Relaxed surfaces of PtIn (P63/mmc)

Miller indices refer to the conventional cell with roughly a = 4.1 Å, c = 5.4 Å. A slab's termination, or an adsorbate's site, needn't be the most stable one. Unless it was free, the lattice is the bulk crystal's, which may come from another functional.

A (11-20) slab (8 In and 8 Pt atoms), relaxed in r2SCAN:
16
Lattice="5.5763 0 0 0 7.1077 0 0 0 20.4954" pbc="T T F"
Pt 0 0 7.107
Pt 2.788 0 7.107
In 4.182 2.258 7.361
In 1.394 4.85 7.361
In 1.394 1.142 9.129
In 4.182 5.966 9.129
Pt 0 3.554 9.275
Pt 2.788 3.554 9.275
Pt 0 0 11.22
Pt 2.788 0 11.22
In 4.182 2.412 11.366
In 1.394 4.696 11.366
In 1.394 1.296 13.135
In 4.182 5.812 13.135
Pt 0 3.554 13.389
Pt 2.788 3.554 13.389

A (11-20) slab with H added as an adsorbate (1 H, 8 In and 8 Pt atoms), relaxed in r2SCAN with the first 8 atoms held:
17
Lattice="5.5763 0 0 0 7.1077 0 0 0 20.4954" pbc="T T F"
Pt 0 0 5.857
Pt 2.788 0 5.857
In 4.182 2.258 6.111
In 1.394 4.85 6.111
In 1.394 1.142 7.879
In 4.182 5.966 7.879
Pt 0 3.554 8.025
Pt 2.788 3.554 8.025
Pt 0.004 0.005 9.972
Pt 2.784 0.005 9.972
In 4.182 2.405 10.099
In 1.394 4.707 10.099
In 1.394 1.324 11.89
In 4.182 5.915 11.962
Pt 2.838 3.602 12.166
Pt 5.527 3.602 12.166
H 1.394 4.108 12.992

A (11-20) slab with H added as an adsorbate (1 H, 8 In and 8 Pt atoms), relaxed in r2SCAN with the first 8 atoms held:
17
Lattice="5.5763 0 0 0 7.1077 0 0 0 20.4954" pbc="T T F"
Pt 0 0 5.857
Pt 2.788 0 5.857
In 4.182 2.258 6.111
In 1.394 4.85 6.111
In 1.394 1.142 7.879
In 4.182 5.966 7.879
Pt 0 3.554 8.025
Pt 2.788 3.554 8.025
Pt 0 0 9.972
Pt 2.788 0 9.967
In 4.179 2.414 10.12
In 1.398 4.694 10.12
In 1.391 1.3 11.889
In 4.185 5.808 11.889
Pt 2.788 3.554 12.148
Pt 0 3.554 12.209
H 0 3.554 13.79

A (11-20) slab with S added as an adsorbate (8 In, 8 Pt and 1 S atoms), relaxed in r2SCAN with the first 8 atoms held:
17
Lattice="5.5763 0 0 0 7.1077 0 0 0 20.4954" pbc="T T F"
Pt 0 0 5.857
Pt 2.788 0 5.857
In 4.182 2.258 6.111
In 1.394 4.85 6.111
In 1.394 1.142 7.879
In 4.182 5.966 7.879
Pt 0 3.554 8.025
Pt 2.788 3.554 8.025
Pt 0.011 7.091 9.977
Pt 2.777 7.091 9.977
In 4.182 2.394 10.09
In 1.394 4.613 10.19
In 4.182 5.759 11.821
In 1.394 1.115 11.936
Pt 2.86 3.476 12.247
Pt 5.504 3.476 12.247
S 1.394 2.7 13.885

A (11-20) slab with S added as an adsorbate (8 In, 8 Pt and 1 S atoms), relaxed in r2SCAN with the first 8 atoms held:
17
Lattice="5.5763 0 0 0 7.1077 0 0 0 20.4954" pbc="T T F"
Pt 0 0 5.857
Pt 2.788 0 5.857
In 4.182 2.258 6.111
In 1.394 4.85 6.111
In 1.394 1.142 7.879
In 4.182 5.966 7.879
Pt 0 3.554 8.025
Pt 2.788 3.554 8.025
Pt 0.005 7.06 9.943
Pt 2.784 7.06 9.943
In 4.182 2.347 10.07
In 1.394 4.637 10.188
In 4.182 5.735 11.842
In 1.394 1.18 11.889
Pt 0.018 3.435 12.238
Pt 2.77 3.435 12.238
S 4.182 2.046 13.451
